Relaxed structures from a DFT study of a free-standing 0.79 nm thick (101) film of Al3Ti (I4/mmm); D022 structure, 9 atomic layers, both faces Al-terminated and cut 0.87 Å above the next Al layer

They can include metastable forms, forms that only their symmetry keeps from distorting, and reference structures, such as a clean host or a free molecule. Many lattices were held, and may come from another functional.

A film (7 Al and 2 Ti atoms), relaxed in PBEsol:
9
Lattice="3.8223 0 0 1.9111 4.6853 0 0 0 22" pbc="T T F"
Al 1.911 2.689 7.651
Al 3.822 4.396 8.356
Ti 3.822 1.561 9.234
Al 1.911 3.532 10.158
Al 1.911 0.78 11
Al 3.822 2.712 11.842
Ti 1.911 4.684 12.766
Al 1.911 1.849 13.644
Al 3.822 3.555 14.349

A film (7 Al and 2 Ti atoms), relaxed in r2SCAN:
9
Lattice="3.8223 0 0 1.9111 4.6853 0 0 0 22" pbc="T T F"
Al 1.911 2.74 7.651
Al 3.822 4.397 8.361
Ti 3.822 1.567 9.222
Al 1.911 3.529 10.16
Al 1.911 0.78 11
Al 3.822 2.715 11.84
Ti 1.911 4.677 12.778
Al 1.911 1.848 13.639
Al 3.822 3.505 14.349
